Relaxed structures: R-3m Ba3V2O8(01-12) on Fd-3m Si(100)

2 cells of Ba3V2O8(01-12) on 6 of Si(100), with [01-1-1] along [011]; the film is strained by +0.2% and −1.9% in the plane and +1.0% along its normal. The learned potential PET-MAD placed the film on the substrate, for up to three pairs of terminations. DFT then relaxed up to 6 Å on each side of the interface, with the rest of the substrate held and the rest of the film rigid, and the same atoms of each slab alone.

The interface (24 Ba, 12 H, 64 O, 102 Si and 16 V atoms), relaxed in r2SCAN+rVV10:
218
Lattice="7.6806 0 0 0 11.5209 0 0 0 56" pbc="T T F"
H 1.923 1.66 6.792
H 5.763 1.66 6.792
H 1.923 5.5 6.792
H 5.763 5.5 6.792
H 1.923 9.34 6.792
H 5.763 9.34 6.792
H 1.915 3.691 7.942
H 5.755 3.691 7.942
H 1.915 7.531 7.942
H 5.755 7.531 7.942
H 1.915 11.371 7.942
H 5.755 11.371 7.942
Si 1.92 2.223 8.166
Si 5.76 2.223 8.166
Si 1.92 6.063 8.166
Si 5.76 6.063 8.166
Si 1.92 9.904 8.166
Si 5.76 9.904 8.166
Si 3.839 1.896 9.457
Si 7.679 1.896 9.457
Si 3.839 5.736 9.457
Si 7.679 5.736 9.457
Si 3.839 9.576 9.457
Si 7.679 9.576 9.457
Si 0 3.818 10.814
Si 3.841 3.818 10.814
Si 0 7.658 10.814
Si 3.841 7.658 10.814
Si 0 11.498 10.814
Si 3.841 11.498 10.814
Si 1.92 0.002 12.17
Si 5.76 0.002 12.17
Si 1.92 3.842 12.17
Si 5.76 3.842 12.17
Si 1.92 7.683 12.17
Si 5.76 7.683 12.17
Si 1.92 1.92 13.524
Si 5.76 1.92 13.524
Si 1.92 5.76 13.524
Si 5.76 5.76 13.524
Si 1.92 9.601 13.524
Si 5.76 9.601 13.524
Si 0 1.92 14.882
Si 3.84 1.92 14.882
Si 0 5.76 14.882
Si 3.84 5.76 14.882
Si 0 9.601 14.882
Si 3.84 9.601 14.882
Si 0 0 16.24
Si 3.84 0 16.24
Si 0 3.84 16.24
Si 3.84 3.84 16.24
Si 0 7.681 16.24
Si 3.84 7.681 16.24
Si 1.92 0 17.598
Si 5.76 0 17.598
Si 1.92 3.84 17.598
Si 5.76 3.84 17.598
Si 1.92 7.681 17.598
Si 5.76 7.681 17.598
Si 1.92 1.92 18.955
Si 5.76 1.92 18.955
Si 1.92 5.76 18.955
Si 5.76 5.76 18.955
Si 1.92 9.601 18.955
Si 5.76 9.601 18.955
Si 0 1.92 20.313
Si 3.84 1.92 20.313
Si 0 5.76 20.313
Si 3.84 5.76 20.313
Si 0 9.601 20.313
Si 3.84 9.601 20.313
Si 0 0 21.671
Si 3.84 0 21.671
Si 0 3.84 21.671
Si 3.84 3.84 21.671
Si 0 7.681 21.671
Si 3.84 7.681 21.671
Si 1.92 0 23.029
Si 5.76 0 23.029
Si 1.92 3.84 23.029
Si 5.76 3.84 23.029
Si 1.92 7.681 23.029
Si 5.76 7.681 23.029
Si 1.92 1.92 24.386
Si 5.76 1.92 24.386
Si 1.92 5.76 24.386
Si 5.76 5.76 24.386
Si 1.92 9.601 24.386
Si 5.76 9.601 24.386
Si 3.852 1.918 25.688
Si 3.852 5.764 25.688
Si 3.847 9.602 25.687
Si 7.665 1.922 25.818
Si 7.664 5.757 25.818
Si 7.672 9.6 25.812
Si 3.913 3.841 27
Si 3.861 7.688 27.008
Si 3.861 11.516 27.008
Si 7.649 3.84 27.232
Si 7.638 7.687 27.225
Si 7.637 11.513 27.225
Si 2.049 3.841 28.349
Si 1.98 0.081 28.463
Si 1.98 7.602 28.464
Si 5.641 7.72 28.54
Si 5.64 11.485 28.541
Si 5.66 3.841 28.625
Si 2.853 9.602 29.289
Si 4.874 1.859 29.746
Si 2.523 1.967 29.709
Si 2.527 5.716 29.708
Si 4.879 5.824 29.744
Si 5.111 9.602 29.906
O 0.059 0.955 31.355
O 5.135 1.738 31.42
O 5.144 5.944 31.418
O 0.065 6.742 31.358
Ba 0.602 3.849 31.535
Ba 0.413 9.612 31.527
V 6.498 1.081 32.419
V 6.501 6.619 32.417
O 1.968 8.183 33.216
O 1.967 11.046 33.22
O 2.067 2.454 33.295
O 2.065 5.254 33.3
O 6.41 8.093 33.288
O 6.414 11.133 33.301
Ba 4.344 3.854 33.354
O 6.741 2.363 33.518
O 6.742 5.346 33.529
Ba 4.224 9.613 33.487
V 2.257 0.965 34.104
V 2.256 6.745 34.104
O 3.852 0.904 34.708
O 3.851 6.813 34.707
Ba 0.594 3.851 35.217
Ba 0.553 9.613 35.176
O 1.137 0.943 35.41
O 1.136 6.778 35.41
O 5.569 3.837 35.783
O 5.601 9.598 35.812
Ba 6.128 0.982 35.973
Ba 6.128 6.725 35.973
O 2.87 3.889 36.348
O 2.881 9.644 36.302
V 4.405 3.864 37.042
V 4.405 9.625 37.042
O 0.035 2.439 37.736
O 0.065 5.218 37.713
O 0.035 8.2 37.736
O 0.065 10.979 37.713
Ba 2.318 0.964 37.873
Ba 2.318 6.724 37.873
O 4.558 2.486 38.042
O 4.609 5.264 38.017
O 4.558 8.247 38.042
O 4.609 11.024 38.017
V 0.228 3.841 38.712
V 0.228 9.601 38.712
O 1.754 3.898 39.446
O 1.754 9.658 39.446
Ba 6.178 0.981 39.74
Ba 6.178 6.742 39.74
O 6.729 3.799 39.953
O 6.729 9.56 39.953
O 3.513 1.015 40.352
O 3.513 6.776 40.352
Ba 4.064 3.846 40.571
Ba 4.064 9.606 40.571
O 0.804 0.948 40.872
O 0.804 6.709 40.872
V 2.335 0.984 41.598
V 2.335 6.745 41.598
O 5.676 2.338 42.269
O 5.646 5.32 42.292
O 5.676 8.099 42.269
O 5.646 11.08 42.292
Ba 0.248 3.844 42.429
Ba 0.248 9.605 42.429
O 2.54 2.384 42.573
O 2.489 5.367 42.598
O 2.54 8.144 42.573
O 2.489 11.127 42.598
V 5.839 0.961 43.268
V 5.839 6.721 43.268
O 7.363 0.958 43.995
O 7.363 6.718 43.995
Ba 4.104 3.857 44.339
Ba 4.104 9.617 44.339
O 4.648 0.974 44.502
O 4.648 6.734 44.502
O 1.445 3.844 44.943
O 1.445 9.604 44.943
Ba 2.001 0.971 45.104
Ba 2.001 6.731 45.104
O 6.435 3.849 45.446
O 6.435 9.61 45.446
V 0.276 3.851 46.204
V 0.276 9.611 46.204
Ba 5.878 0.964 46.844
Ba 5.878 6.725 46.844
O 3.594 2.406 46.948
O 3.594 8.166 46.948
O 3.582 5.303 46.966
O 3.582 11.064 46.966
O 0.485 2.389 47.078
O 0.49 5.314 47.073
O 0.485 8.15 47.078
O 0.49 11.074 47.073
V 3.867 3.849 47.911
V 3.867 9.609 47.911
O 5.462 3.857 48.38
O 5.462 9.618 48.38
Ba 2.055 0.992 48.642
Ba 2.055 6.753 48.642
O 2.783 3.811 49.211
O 2.783 9.571 49.211

The strained slab of R-3m Ba3V2O8(01-12) alone (24 Ba, 64 O and 16 V atoms), relaxed in r2SCAN+rVV10:
104
Lattice="7.6806 0 0 0 11.5209 0 0 0 32" pbc="T T F"
O 7.511 1.28 6.937
O 7.511 7.04 6.938
Ba 0.531 3.867 7.489
Ba 0.531 9.627 7.489
O 4.85 1.532 7.707
O 4.85 7.293 7.708
V 6.394 1.121 8.197
V 6.394 6.882 8.197
O 6.515 5.279 8.912
O 6.515 11.039 8.912
O 2.044 2.404 9.092
O 2.128 5.247 9.078
O 2.044 8.165 9.092
O 2.128 11.007 9.078
Ba 4.383 3.684 9.309
Ba 4.383 9.445 9.309
O 6.765 2.356 9.373
O 6.765 8.117 9.373
V 2.304 0.953 9.956
V 2.304 6.714 9.956
O 3.838 1.045 10.689
O 3.838 6.805 10.689
Ba 0.608 3.847 11.063
Ba 0.608 9.607 11.063
O 1.146 0.907 11.225
O 1.146 6.667 11.225
O 5.636 3.863 11.658
O 5.636 9.624 11.658
Ba 6.169 0.97 11.818
Ba 6.169 6.73 11.818
O 2.913 3.876 12.182
O 2.913 9.636 12.182
V 4.445 3.868 12.894
V 4.445 9.628 12.894
O 0.075 2.443 13.588
O 0.105 5.222 13.565
O 0.075 8.203 13.588
O 0.105 10.982 13.565
Ba 2.359 0.967 13.726
Ba 2.359 6.728 13.726
O 4.599 2.49 13.894
O 4.65 5.267 13.869
O 4.599 8.25 13.894
O 4.65 11.028 13.869
V 0.269 3.844 14.564
V 0.269 9.605 14.564
O 1.795 3.901 15.298
O 1.795 9.661 15.298
Ba 6.219 0.984 15.592
Ba 6.219 6.745 15.592
O 6.769 3.803 15.805
O 6.769 9.563 15.805
O 3.553 1.018 16.205
O 3.553 6.779 16.205
Ba 4.105 3.849 16.423
Ba 4.105 9.609 16.423
O 0.845 0.952 16.724
O 0.845 6.712 16.724
V 2.376 0.987 17.45
V 2.376 6.748 17.45
O 5.716 2.341 18.121
O 5.686 5.323 18.144
O 5.716 8.102 18.121
O 5.686 11.083 18.144
Ba 0.289 3.847 18.282
Ba 0.289 9.608 18.282
O 2.58 2.387 18.425
O 2.58 8.147 18.425
O 2.529 5.37 18.45
O 2.529 11.131 18.45
V 5.88 0.964 19.12
V 5.88 6.724 19.12
O 7.404 0.961 19.847
O 7.404 6.722 19.847
Ba 4.144 3.86 20.192
Ba 4.144 9.62 20.192
O 4.689 0.977 20.354
O 4.689 6.738 20.354
O 1.486 3.847 20.795
O 1.486 9.608 20.795
Ba 2.042 0.974 20.957
Ba 2.042 6.734 20.957
O 6.475 3.853 21.298
O 6.475 9.613 21.298
V 0.317 3.854 22.056
V 0.317 9.614 22.056
Ba 5.919 0.968 22.697
Ba 5.919 6.728 22.697
O 3.635 2.409 22.8
O 3.622 5.307 22.819
O 3.635 8.17 22.8
O 3.622 11.067 22.819
O 0.526 2.393 22.93
O 0.531 5.317 22.925
O 0.526 8.153 22.93
O 0.531 11.078 22.925
V 3.908 3.852 23.763
V 3.908 9.612 23.763
O 5.503 3.861 24.233
O 5.503 9.621 24.233
Ba 2.096 0.996 24.494
Ba 2.096 6.756 24.494
O 2.824 3.814 25.063
O 2.824 9.574 25.063
